Relaxed surfaces of Ca4As2O (I4/mmm)

Miller indices refer to the conventional cell with roughly a = 4.5 Å, c = 15.3 Å. A slab's termination, or an adsorbate's site, needn't be the most stable one. Unless it was free, the lattice is the bulk crystal's, which may come from another functional.

A (001) slab with H added as an adsorbate (As8Ca16HO4, net moment 1 μB), relaxed in r2SCAN+rVV10 with the first 14 atoms held:
29
Lattice="4.5193 4.5193 0 -4.5193 4.5193 0 0 0 27.9309" pbc="T T F"
Ca 0 0 6.341
Ca 0 4.519 6.341
As -2.26 2.26 6.74
As 2.26 2.26 6.74
O 0 0 8.795
O 0 4.519 8.795
Ca 0 2.26 8.854
Ca -2.26 4.519 8.854
Ca 2.26 4.519 8.854
Ca 0 6.779 8.854
As -2.26 2.26 10.98
As 2.26 2.26 10.98
Ca 0 0 11.515
Ca 0 4.519 11.515
Ca -2.221 6.781 13.924
Ca 2.221 6.78 13.923
As 0 9.026 14.439
As 0.001 4.533 14.459
Ca 0 2.236 16.471
O -2.25 2.26 16.599
O 2.251 2.26 16.599
Ca -2.255 4.523 16.582
Ca 2.256 4.523 16.583
Ca 0 6.826 16.625
As 0 4.53 18.667
As 0 9.033 18.658
Ca -2.044 2.281 19.169
Ca 2.045 2.28 19.169
H 0.001 3.071 20.17

A (001) slab with H added as an adsorbate (As8Ca16HO4, net moment 0.3 μB), relaxed in r2SCAN+rVV10 with the first 14 atoms held:
29
Lattice="4.5193 4.5193 0 -4.5193 4.5193 0 0 0 27.9309" pbc="T T F"
Ca 0 0 6.341
Ca 0 4.519 6.341
As -2.26 2.26 6.74
As 2.26 2.26 6.74
O 0 0 8.795
O 0 4.519 8.795
Ca 0 2.26 8.854
Ca -2.26 4.519 8.854
Ca 2.26 4.519 8.854
Ca 0 6.779 8.854
As -2.26 2.26 10.98
As 2.26 2.26 10.98
Ca 0 0 11.515
Ca 0 4.519 11.515
Ca -2.236 2.259 13.919
Ca 2.239 2.257 13.919
As 0.001 0.008 14.451
As 0 4.512 14.451
Ca 0 6.782 16.531
O -2.245 2.26 16.614
Ca 0 2.257 16.598
O 2.246 2.26 16.616
Ca -2.256 4.52 16.572
Ca 2.257 4.52 16.568
As 0.001 4.69 18.72
As 0 8.866 18.72
H 0 2.263 18.82
Ca -2.232 2.259 19.099
Ca 2.234 2.268 19.098
